Relaxed structures from a DFT study of imidazole adsorbed on β-Si3N4(0001) with 6.0 NH2 and 6.0 NH per nm²

They can include metastable forms and reference structures, such as a clean host or a free molecule. Learned potentials proposed many of the starting structures, and made any amorphous part.

A slab (C3H49N71Si45), relaxed in r2SCAN+rVV10 with the first 60 atoms held:
168
Lattice="13.1581 0 0 -6.5791 11.3953 0 0 0 30" pbc="T T F"
H 10.907 0.976 5
H 6.859 1.361 5
H 1.971 1.461 5
H 4.328 4.775 5
H 0.28 5.159 5
H 8.55 5.26 5
H -2.251 8.573 5
H 6.859 8.957 5
H 1.971 9.058 5
H 4.546 1.866 5.36
H -0.657 2.727 5.36
H 9.268 3.005 5.359
H -2.033 5.664 5.36
H 5.922 6.525 5.36
H 2.689 6.803 5.359
H 4.546 9.463 5.36
H -0.657 10.323 5.36
H -3.89 10.602 5.359
N 8.772 0 6.197
Si 10.487 0.212 6.197
Si 7.731 1.379 6.197
Si 1.52 2.207 6.197
N -0.203 2.392 6.197
N 4.609 2.426 6.197
N 8.752 2.779 6.197
N 2.193 3.798 6.197
Si 3.908 4.011 6.197
Si 1.152 5.177 6.197
Si 8.099 6.006 6.197
N -1.97 6.225 6.197
N 6.376 6.191 6.197
N 2.173 6.577 6.197
N -4.386 7.597 6.197
Si -2.672 7.809 6.197
Si 7.731 8.975 6.197
Si 1.52 9.804 6.197
N -0.203 9.989 6.197
N 4.609 10.023 6.197
N -4.406 10.375 6.197
N 4.386 0 7.649
N 10.985 1.02 7.649
N 1.97 1.372 7.649
N 6.782 1.406 7.649
Si 5.059 1.591 7.649
Si -1.152 2.42 7.649
Si 9.251 3.586 7.649
N -2.193 3.799 7.649
N 4.406 4.818 7.649
N 0.203 5.205 7.649
N 8.549 5.171 7.649
Si -1.52 5.389 7.649
Si 5.427 6.218 7.649
Si 2.672 7.384 7.649
N 4.386 7.597 7.649
N -2.173 8.617 7.649
N 1.97 8.969 7.649
N 6.782 9.003 7.649
Si 5.059 9.188 7.649
Si -1.152 10.017 7.649
Si -3.908 11.183 7.649
N 8.773 -0.001 9.127
Si 10.493 0.199 9.102
Si 7.739 1.389 9.101
Si 1.506 2.207 9.103
N -0.219 2.39 9.095
N 4.615 2.412 9.096
N 8.759 2.792 9.092
N 2.191 3.797 9.133
Si 3.913 3.999 9.102
Si 1.159 5.189 9.102
Si 8.084 6.007 9.102
N -1.962 6.213 9.093
N 6.358 6.19 9.096
N 2.182 6.59 9.095
N -4.387 7.599 9.13
Si -2.666 7.798 9.101
Si 7.737 8.988 9.104
Si 1.507 9.805 9.103
N -0.219 9.988 9.095
N 4.619 10.009 9.096
N -4.398 10.391 9.097
N 10.991 1.001 10.555
N 1.951 1.373 10.565
N 6.798 1.419 10.553
Si 5.082 1.587 10.555
Si -1.171 2.409 10.551
Si 9.243 3.604 10.552
N 10.962 3.8 10.638
N 4.404 4.801 10.557
N 0.215 5.222 10.556
N 8.53 5.177 10.555
Si -1.506 5.383 10.552
Si 5.413 6.206 10.558
Si 2.667 7.402 10.556
N 4.386 7.598 10.649
N -2.169 8.599 10.557
N 1.95 8.973 10.557
N 6.797 9.022 10.56
Si 5.075 9.185 10.56
Si -1.16 10.003 10.558
Si -3.907 11.196 10.558
N 4.389 0 10.653
N -0.167 2.44 11.932
N 4.56 2.46 11.929
N 8.753 2.73 11.931
N -2.022 6.241 11.935
N 6.418 6.214 11.939
N 2.174 6.526 11.938
N -0.16 10.013 11.942
N 4.562 10.051 11.941
N -4.392 10.319 11.948
Si 10.472 0.228 12.02
Si 7.727 1.367 12.022
Si 1.524 2.223 12.011
Si 3.893 4.029 12.023
Si 1.14 5.169 12.021
Si 8.113 6.004 12.021
Si -2.683 7.813 12.013
Si 7.724 8.958 12.024
Si 1.537 9.805 12.023
N 2.188 3.803 12.186
N 8.771 7.595 12.181
N 2.19 11.394 12.17
H 9.501 2.694 12.622
H -0.508 3.126 12.606
H -2.446 5.608 12.613
H 2.926 6.49 12.626
H 6.074 6.881 12.629
H 4.142 9.421 12.624
H -3.622 10.242 12.612
H -0.499 10.694 12.622
H 4.295 1.832 12.68
H 1.677 0.382 13.411
N 10.903 1.136 13.424
N 6.742 1.309 13.422
N 4.33 4.922 13.433
N 0.141 5.096 13.43
N 8.676 5.176 13.429
N -2.224 8.696 13.433
N 6.726 8.893 13.43
N 2.095 8.981 13.434
N 1.95 1.361 13.482
H -1.232 8.865 13.536
H 11.878 1.349 13.57
H 8.363 4.226 13.573
H 5.309 5.109 13.595
H -0.536 5.835 13.555
H 1.779 8.032 13.57
H 6.043 9.626 13.562
H 6.146 2.088 13.651
H 1.417 1.778 14.243
H 10.448 0.845 14.278
H 7.143 0.91 14.26
H 3.863 4.629 14.279
H 0.645 4.913 14.287
H 8.622 5.714 14.283
H -2.608 8.296 14.28
H 7.211 8.675 14.289
H 2.006 9.518 14.287
H 3.418 1.316 14.713
H -1.981 10.521 15.01
N 4.188 1.18 15.384
C 4.869 0.021 15.55
C 4.81 2.125 16.16
H 4.46 3.141 16.222
N 5.88 0.153 16.385
C 5.846 1.47 16.774
H 6.562 1.869 17.476

A slab (C3H49N71Si45), relaxed in r2SCAN+rVV10 with the first 60 atoms held:
168
Lattice="13.1581 0 0 -6.5791 11.3953 0 0 0 30" pbc="T T F"
H 10.907 0.976 5
H 6.859 1.361 5
H 1.971 1.461 5
H 4.328 4.775 5
H 0.28 5.159 5
H 8.55 5.26 5
H -2.251 8.573 5
H 6.859 8.957 5
H 1.971 9.058 5
H 4.546 1.866 5.36
H -0.657 2.727 5.36
H 9.268 3.005 5.359
H -2.033 5.664 5.36
H 5.922 6.525 5.36
H 2.689 6.803 5.359
H 4.546 9.463 5.36
H -0.657 10.323 5.36
H -3.89 10.602 5.359
N 8.772 0 6.197
Si 10.487 0.212 6.197
Si 7.731 1.379 6.197
Si 1.52 2.207 6.197
N -0.203 2.392 6.197
N 4.609 2.426 6.197
N 8.752 2.779 6.197
N 2.193 3.798 6.197
Si 3.908 4.011 6.197
Si 1.152 5.177 6.197
Si 8.099 6.006 6.197
N -1.97 6.225 6.197
N 6.376 6.191 6.197
N 2.173 6.577 6.197
N -4.386 7.597 6.197
Si -2.672 7.809 6.197
Si 7.731 8.975 6.197
Si 1.52 9.804 6.197
N -0.203 9.989 6.197
N 4.609 10.023 6.197
N -4.406 10.375 6.197
N 4.386 0 7.649
N 10.985 1.02 7.649
N 1.97 1.372 7.649
N 6.782 1.406 7.649
Si 5.059 1.591 7.649
Si -1.152 2.42 7.649
Si 9.251 3.586 7.649
N -2.193 3.799 7.649
N 4.406 4.818 7.649
N 0.203 5.205 7.649
N 8.549 5.171 7.649
Si -1.52 5.389 7.649
Si 5.427 6.218 7.649
Si 2.672 7.384 7.649
N 4.386 7.597 7.649
N -2.173 8.617 7.649
N 1.97 8.969 7.649
N 6.782 9.003 7.649
Si 5.059 9.188 7.649
Si -1.152 10.017 7.649
Si -3.908 11.183 7.649
N 8.772 0 9.132
Si 10.494 0.2 9.102
Si 7.738 1.39 9.1
Si 1.506 2.208 9.102
N -0.219 2.392 9.093
N 4.618 2.413 9.096
N 8.758 2.792 9.095
N 2.193 3.799 9.128
Si 3.914 3.999 9.103
Si 1.159 5.189 9.102
Si 8.084 6.006 9.103
N -1.962 6.212 9.094
N 6.36 6.19 9.095
N 2.181 6.591 9.095
N -4.386 7.596 9.132
Si -2.665 7.797 9.101
Si 7.739 8.987 9.103
Si 1.507 9.804 9.102
N -0.219 9.99 9.095
N 4.618 10.009 9.096
N -4.397 10.389 9.096
N 10.991 1.002 10.556
N 1.95 1.378 10.555
N 6.793 1.418 10.558
Si 5.071 1.589 10.559
Si -1.164 2.41 10.553
Si 9.248 3.604 10.554
N -2.194 3.8 10.643
N 4.414 4.798 10.558
N 0.216 5.219 10.555
N 8.529 5.174 10.558
Si -1.502 5.385 10.555
Si 5.417 6.205 10.559
Si 2.667 7.398 10.557
N 4.386 7.595 10.65
N -2.168 8.601 10.556
N 1.953 8.973 10.557
N 6.797 9.013 10.557
Si 5.077 9.181 10.557
Si -1.164 10.007 10.554
Si -3.915 11.201 10.558
N 4.385 0.002 10.655
N -0.163 2.423 11.933
N 4.565 2.452 11.949
N 8.764 2.721 11.937
N 6.423 6.218 11.941
N -2.016 6.25 11.935
N 2.168 6.525 11.939
N -0.152 10.019 11.934
N 4.567 10.047 11.939
N -4.405 10.319 11.936
Si 10.486 0.225 12.021
Si 7.738 1.357 12.005
Si 1.53 2.209 12.022
Si 3.894 4.028 12.023
Si 1.142 5.159 12.021
Si 8.118 6.007 12.022
Si -2.681 7.822 12.016
Si 7.724 8.959 12.023
Si 1.543 9.802 12.022
N 2.192 3.797 12.172
N -4.384 7.597 12.186
N 2.2 11.392 12.184
H 4.107 1.823 12.612
H 9.53 2.665 12.609
H -0.502 3.097 12.619
H -2.427 5.617 12.621
H 2.925 6.48 12.622
H 6.083 6.895 12.623
H 4.159 9.415 12.626
H -3.672 10.309 12.642
H -0.506 10.667 12.632
N 10.92 1.127 13.429
N 6.743 1.349 13.444
N 2.081 1.382 13.419
H 6.106 2.142 13.444
N 4.32 4.933 13.429
N 0.147 5.079 13.428
N 8.683 5.174 13.427
N -2.215 8.704 13.439
N 6.727 8.889 13.432
N 2.095 8.975 13.432
H -1.217 8.84 13.548
H 1.766 0.44 13.588
H 11.898 1.341 13.563
H 8.389 4.217 13.551
H 5.289 5.163 13.59
H -0.516 5.822 13.59
H 1.794 8.022 13.573
H 6.069 9.642 13.574
H 10.498 0.793 14.285
H 7.335 1.387 14.268
H 2.125 1.915 14.277
H 3.841 4.667 14.278
H 0.622 4.806 14.277
H 8.613 5.699 14.287
H -2.602 8.286 14.276
H 7.225 8.674 14.284
H 2.056 9.511 14.287
H 5.266 0.451 14.664
N 4.565 0.693 15.36
H 4.929 2.794 15.472
H -3.016 10.23 15.707
C 4.315 1.959 15.773
C -2.979 11.286 15.908
N 3.261 2.023 16.56
C 2.81 0.729 16.653
H 1.948 0.477 17.248

A slab (C3H49N71Si45), relaxed in r2SCAN+rVV10 with the first 60 atoms held:
168
Lattice="13.1581 0 0 -6.5791 11.3953 0 0 0 30" pbc="T T F"
H 10.907 0.976 5
H 6.859 1.361 5
H 1.971 1.461 5
H 4.328 4.775 5
H 0.28 5.159 5
H 8.55 5.26 5
H -2.251 8.573 5
H 6.859 8.957 5
H 1.971 9.058 5
H 4.546 1.866 5.36
H -0.657 2.727 5.36
H 9.268 3.005 5.359
H -2.033 5.664 5.36
H 5.922 6.525 5.36
H 2.689 6.803 5.359
H 4.546 9.463 5.36
H -0.657 10.323 5.36
H -3.89 10.602 5.359
N 8.772 0 6.197
Si 10.487 0.212 6.197
Si 7.731 1.379 6.197
Si 1.52 2.207 6.197
N -0.203 2.392 6.197
N 4.609 2.426 6.197
N 8.752 2.779 6.197
N 2.193 3.798 6.197
Si 3.908 4.011 6.197
Si 1.152 5.177 6.197
Si 8.099 6.006 6.197
N -1.97 6.225 6.197
N 6.376 6.191 6.197
N 2.173 6.577 6.197
N -4.386 7.597 6.197
Si -2.672 7.809 6.197
Si 7.731 8.975 6.197
Si 1.52 9.804 6.197
N -0.203 9.989 6.197
N 4.609 10.023 6.197
N -4.406 10.375 6.197
N 4.386 0 7.649
N 10.985 1.02 7.649
N 1.97 1.372 7.649
N 6.782 1.406 7.649
Si 5.059 1.591 7.649
Si -1.152 2.42 7.649
Si 9.251 3.586 7.649
N -2.193 3.799 7.649
N 4.406 4.818 7.649
N 0.203 5.205 7.649
N 8.549 5.171 7.649
Si -1.52 5.389 7.649
Si 5.427 6.218 7.649
Si 2.672 7.384 7.649
N 4.386 7.597 7.649
N -2.173 8.617 7.649
N 1.97 8.969 7.649
N 6.782 9.003 7.649
Si 5.059 9.188 7.649
Si -1.152 10.017 7.649
Si -3.908 11.183 7.649
N 8.773 0 9.128
Si 10.493 0.2 9.102
Si 7.738 1.389 9.102
Si 1.506 2.208 9.102
N -0.219 2.392 9.095
N 4.617 2.413 9.095
N 8.759 2.792 9.094
N 2.193 3.798 9.132
Si 3.914 3.999 9.102
Si 1.159 5.188 9.102
Si 8.085 6.006 9.102
N -1.962 6.211 9.095
N 6.36 6.191 9.095
N 2.182 6.59 9.095
N -4.386 7.597 9.133
Si -2.664 7.797 9.102
Si 7.738 8.987 9.1
Si 1.507 9.805 9.103
N -0.219 9.988 9.095
N 4.618 10.01 9.096
N -4.399 10.389 9.095
N 4.387 0.001 10.649
N 10.993 1.001 10.555
N 1.952 1.376 10.557
N 6.795 1.418 10.555
Si 5.078 1.588 10.557
Si -1.163 2.407 10.557
Si 9.245 3.599 10.557
N 10.964 3.797 10.649
N 4.411 4.802 10.556
N 0.216 5.215 10.556
N 8.532 5.174 10.556
Si -1.504 5.383 10.556
Si 5.415 6.208 10.556
Si 2.666 7.401 10.556
N -2.169 8.6 10.557
N 1.952 8.973 10.556
N 6.795 9.017 10.556
Si 5.073 9.186 10.559
Si -1.162 10.006 10.556
Si -3.91 11.199 10.556
N 4.386 7.599 10.652
N -0.155 2.422 11.937
N 4.568 2.456 11.939
N 8.748 2.725 11.939
N -2.015 6.248 11.939
N 6.424 6.218 11.937
N 2.173 6.521 11.934
N -0.16 10.014 11.938
N 4.567 10.051 11.947
N -4.4 10.32 11.939
Si 10.474 0.232 12.021
Si 7.724 1.357 12.02
Si 1.539 2.21 12.018
Si 3.899 4.026 12.02
Si 1.145 5.16 12.019
Si 8.118 6.004 12.019
Si -2.676 7.821 12.019
Si 7.732 8.955 12.009
Si 1.536 9.801 12.025
N 2.195 3.798 12.186
N -4.383 7.594 12.187
N 2.194 11.391 12.17
H 4.165 1.823 12.629
H 9.509 2.67 12.617
H -0.496 3.099 12.619
H -2.432 5.615 12.62
H 2.918 6.495 12.628
H 6.076 6.883 12.625
H 4.112 9.418 12.606
H -3.636 10.264 12.613
H -0.496 10.694 12.62
N 10.899 1.151 13.416
N 6.732 1.274 13.432
N 2.098 1.374 13.426
N 4.343 4.927 13.431
N 0.145 5.091 13.429
N 8.677 5.173 13.427
N -2.239 8.723 13.43
N 6.725 8.9 13.423
N 2.088 8.972 13.431
H 1.801 0.416 13.543
H 6.063 9.658 13.521
H 11.873 1.371 13.564
H 6.082 2.025 13.608
H 8.377 4.217 13.558
H 5.327 5.108 13.566
H -0.52 5.841 13.558
H 1.744 8.034 13.575
H -1.259 8.937 13.554
H 10.446 0.86 14.272
H 7.221 0.989 14.27
H 2.026 1.901 14.285
H 3.91 4.595 14.282
H 0.649 4.895 14.283
H 8.621 5.704 14.285
H -2.649 8.374 14.285
H 7.229 8.692 14.274
H 2.066 9.517 14.287
H 4.375 8.988 15.035
C 4.304 9.876 15.644
H 6.352 10.352 15.854
N 3.19 10.453 16.04
N 5.394 10.56 16.079
C 10.162 0.161 16.759
C 11.527 0.251 16.79
H 9.442 0.826 17.21
H 12.202 0.963 17.233

A slab (C3H49N71Si45), relaxed in r2SCAN+rVV10 with the first 60 atoms held:
168
Lattice="13.1581 0 0 -6.5791 11.3953 0 0 0 30" pbc="T T F"
H 10.907 0.976 5
H 6.859 1.361 5
H 1.971 1.461 5
H 4.328 4.775 5
H 0.28 5.159 5
H 8.55 5.26 5
H -2.251 8.573 5
H 6.859 8.957 5
H 1.971 9.058 5
H 4.546 1.866 5.36
H -0.657 2.727 5.36
H 9.268 3.005 5.359
H -2.033 5.664 5.36
H 5.922 6.525 5.36
H 2.689 6.803 5.359
H 4.546 9.463 5.36
H -0.657 10.323 5.36
H -3.89 10.602 5.359
N 8.772 0 6.197
Si 10.487 0.212 6.197
Si 7.731 1.379 6.197
Si 1.52 2.207 6.197
N -0.203 2.392 6.197
N 4.609 2.426 6.197
N 8.752 2.779 6.197
N 2.193 3.798 6.197
Si 3.908 4.011 6.197
Si 1.152 5.177 6.197
Si 8.099 6.006 6.197
N -1.97 6.225 6.197
N 6.376 6.191 6.197
N 2.173 6.577 6.197
N -4.386 7.597 6.197
Si -2.672 7.809 6.197
Si 7.731 8.975 6.197
Si 1.52 9.804 6.197
N -0.203 9.989 6.197
N 4.609 10.023 6.197
N -4.406 10.375 6.197
N 4.386 0 7.649
N 10.985 1.02 7.649
N 1.97 1.372 7.649
N 6.782 1.406 7.649
Si 5.059 1.591 7.649
Si -1.152 2.42 7.649
Si 9.251 3.586 7.649
N -2.193 3.799 7.649
N 4.406 4.818 7.649
N 0.203 5.205 7.649
N 8.549 5.171 7.649
Si -1.52 5.389 7.649
Si 5.427 6.218 7.649
Si 2.672 7.384 7.649
N 4.386 7.597 7.649
N -2.173 8.617 7.649
N 1.97 8.969 7.649
N 6.782 9.003 7.649
Si 5.059 9.188 7.649
Si -1.152 10.017 7.649
Si -3.908 11.183 7.649
N 8.771 0.001 9.128
Si 10.492 0.2 9.102
Si 7.737 1.39 9.103
Si 1.506 2.208 9.103
N -0.22 2.393 9.096
N 4.617 2.413 9.095
N 8.759 2.793 9.096
N 2.193 3.799 9.131
Si 3.914 3.998 9.103
Si 1.159 5.189 9.102
Si 8.085 6.007 9.1
N -1.964 6.211 9.095
N 6.361 6.188 9.095
N 2.179 6.591 9.094
N -4.386 7.597 9.132
Si -2.665 7.798 9.103
Si 7.738 8.988 9.102
Si 1.505 9.805 9.102
N -0.22 9.989 9.095
N 4.617 10.01 9.093
N -4.398 10.39 9.096
N 4.387 0.001 10.649
N 10.989 1 10.555
N 1.954 1.379 10.558
N 6.795 1.424 10.558
Si 5.075 1.588 10.558
Si -1.164 2.404 10.558
Si 9.246 3.598 10.558
N 4.413 4.8 10.557
N 0.214 5.218 10.557
N 8.533 5.174 10.558
Si -1.505 5.383 10.554
Si 5.412 6.208 10.553
Si 2.666 7.403 10.554
N 4.385 7.597 10.642
N -2.168 8.599 10.558
N 1.951 8.974 10.555
N 6.795 9.017 10.556
Si 5.074 9.183 10.553
Si -1.162 10.005 10.558
Si -3.911 11.201 10.557
N 10.964 3.797 10.654
N -0.154 2.421 11.934
N 4.561 2.453 11.941
N 8.753 2.729 11.947
N 6.418 6.231 11.936
N -2.023 6.252 11.935
N 2.176 6.525 11.935
N -0.157 10.014 11.939
N 4.563 10.044 11.933
N -4.405 10.325 11.938
Si 10.48 0.221 12.023
Si 7.723 1.361 12.022
Si 1.538 2.209 12.024
Si 3.897 4.026 12.022
Si 1.147 5.163 12.016
Si 8.111 6.022 12.004
Si -2.682 7.829 12.023
Si 7.72 8.968 12.022
Si 1.539 9.807 12.021
N 8.773 0.002 12.175
N 2.193 3.801 12.185
N -4.387 7.602 12.184
H 4.142 1.82 12.623
H 9.524 2.653 12.614
H -0.516 3.057 12.642
H -2.4 5.621 12.636
H 2.93 6.484 12.619
H 6.084 6.923 12.608
H 4.153 9.414 12.621
H -3.656 10.291 12.628
H -0.495 10.69 12.624
N 10.924 1.113 13.418
N 6.726 1.286 13.43
N 2.094 1.381 13.433
N 4.335 4.932 13.427
N 0.155 5.13 13.442
N 8.599 5.162 13.449
N -2.241 8.721 13.432
N 6.722 8.893 13.431
N 2.106 8.981 13.427
H 8.207 4.223 13.458
H -0.468 5.921 13.548
H 1.768 0.436 13.574
H 11.901 1.288 13.595
H 6.045 2.017 13.572
H 5.311 5.16 13.551
H 1.794 8.035 13.584
H -1.265 8.938 13.572
H 6.054 9.638 13.566
H 10.434 0.899 14.277
H 7.224 1.063 14.282
H 2.024 1.917 14.287
H 3.916 4.609 14.287
H 0.714 5.015 14.278
H 8.277 5.671 14.267
H -2.686 8.422 14.288
H 7.225 8.699 14.286
H 2.096 9.527 14.277
H 10.038 4.29 14.636
H -0.79 3.547 15.367
N 10.24 3.596 15.355
C -1.708 3.129 15.748
H 8.236 2.993 15.826
C 9.29 2.824 15.971
N 11.341 2.122 16.589
C 9.991 1.924 16.735
H 9.601 1.161 17.391
